Relaxed surfaces of Cd2HgTe3 (Cmc21)

Miller indices refer to the conventional cell with roughly a = 13.9 Å, b = 8.0 Å, c = 7.6 Å. A slab's termination, or an adsorbate's site, needn't be the most stable one. Unless it was free, the lattice is the bulk crystal's, which may come from another functional.

A (110) slab (8 Cd, 4 Hg and 12 Te atoms), relaxed in r2SCAN:
24
Lattice="7.6076 0 0 0 8.0253 0 0 0 25.9659" pbc="T T F"
Te 2.838 1.47 7.003
Te 6.669 6.571 7.013
Cd 0.263 0.895 7.828
Hg 4.091 7.169 7.785
Cd 3.717 2.656 9.396
Cd 7.535 5.388 9.412
Te 6.582 2.692 9.545
Te 2.791 5.358 9.53
Te 2.788 1.339 11.765
Te 6.583 6.678 11.781
Hg 7.537 1.346 11.894
Cd 3.731 6.676 11.871
Hg 3.733 2.667 14.072
Cd 7.535 5.362 14.095
Te 6.591 2.673 14.201
Te 2.779 5.36 14.185
Te 2.778 1.321 16.421
Te 6.595 6.68 16.436
Cd 7.521 1.357 16.57
Cd 3.731 6.65 16.554
Cd 4.066 3.117 18.138
Hg 0.287 4.869 18.181
Te 6.642 2.542 18.963
Te 2.865 5.467 18.953

A (100) slab (8 Cd, 4 Hg and 12 Te atoms), relaxed in r2SCAN with the first 8 atoms held:
24
Lattice="7.6076 0 0 0 8.0252 0 0 0 25.9603" pbc="T T F"
Hg 3.813 1.338 11.82
Te 6.661 1.342 11.82
Hg 0.009 6.687 11.82
Te 2.857 6.684 11.82
Te 2.843 2.678 14.14
Cd 7.606 2.676 14.141
Cd 3.802 5.349 14.141
Te 6.646 5.347 14.14
Te 6.695 1.454 7.018
Te 2.892 6.571 7.018
Cd 4.108 0.894 7.806
Cd 0.304 7.132 7.806
Cd 7.557 2.615 9.426
Cd 3.754 5.411 9.426
Te 2.821 2.7 9.52
Te 6.625 5.325 9.52
Te 6.643 1.324 16.441
Te 2.84 6.701 16.441
Cd 3.776 1.386 16.505
Cd 7.58 6.639 16.505
Hg 0.329 3.144 18.174
Hg 4.133 4.881 18.174
Te 2.91 2.536 18.929
Te 6.714 5.489 18.929

A (310) slab (12 Cd, 6 Hg and 18 Te atoms), relaxed in r2SCAN:
36
Lattice="7.6076 0 0 0 13.9001 0 0 0 23.7485" pbc="T T F"
Te 2.918 0.028 6.935
Te 2.951 9.23 6.938
Te 2.925 4.638 6.951
Cd 0.387 4.644 7.931
Hg 0.419 9.32 7.903
Cd 0.375 13.88 7.925
Cd 3.63 2.334 8.415
Cd 3.646 6.923 8.438
Hg 3.478 11.588 8.362
Te 6.56 2.318 8.565
Te 6.573 6.97 8.575
Te 6.535 11.583 8.584
Te 2.768 2.309 11.141
Te 2.759 6.959 11.148
Te 2.771 11.577 11.14
Hg 7.514 2.318 11.286
Cd 7.511 6.958 11.272
Cd 7.529 11.582 11.26
Hg 3.71 4.632 12.463
Cd 3.725 9.268 12.488
Cd 3.707 13.892 12.476
Te 6.572 4.641 12.608
Te 6.575 9.273 12.608
Te 6.563 13.891 12.6
Te 2.757 4.632 15.184
Te 2.731 9.267 15.165
Te 2.769 13.88 15.174
Cd 7.45 0.027 15.311
Cd 7.434 4.616 15.334
Hg 7.282 9.262 15.386
Cd 4.191 2.306 15.817
Cd 4.179 6.97 15.823
Hg 4.223 11.53 15.845
Te 6.729 2.312 16.797
Te 6.722 6.922 16.814
Te 6.755 11.62 16.81

A (010) slab (12 Cd, 6 Hg and 18 Te atoms), relaxed in r2SCAN:
36
Lattice="7.6076 0 0 0 13.9002 0 0 0 23.7488" pbc="T T F"
Te 6.72 2.356 6.929
Te 6.759 6.95 6.942
Te 6.72 11.544 6.929
Cd 4.174 2.304 7.913
Hg 4.233 6.95 7.909
Cd 4.174 11.596 7.913
Hg 7.282 0 8.335
Cd 7.438 4.643 8.43
Cd 7.438 9.257 8.43
Te 2.725 0 8.55
Te 2.763 4.64 8.587
Te 2.763 9.26 8.587
Te 6.589 0 11.127
Te 6.569 4.641 11.149
Te 6.569 9.26 11.149
Hg 3.734 0 11.235
Cd 3.715 4.632 11.286
Cd 3.715 9.268 11.286
Cd 7.519 2.318 12.463
Hg 7.538 6.95 12.514
Cd 7.519 11.582 12.463
Te 2.765 2.309 12.6
Te 2.785 6.95 12.622
Te 2.765 11.591 12.6
Te 6.567 2.31 15.162
Te 6.529 6.95 15.198
Te 6.567 11.59 15.162
Cd 3.634 2.307 15.319
Cd 3.634 11.594 15.319
Hg 3.479 6.95 15.414
Hg 0.429 0 15.84
Cd 0.37 4.646 15.836
Cd 0.37 9.254 15.836
Te 2.956 0 16.806
Te 2.916 4.594 16.819
Te 2.916 9.306 16.819
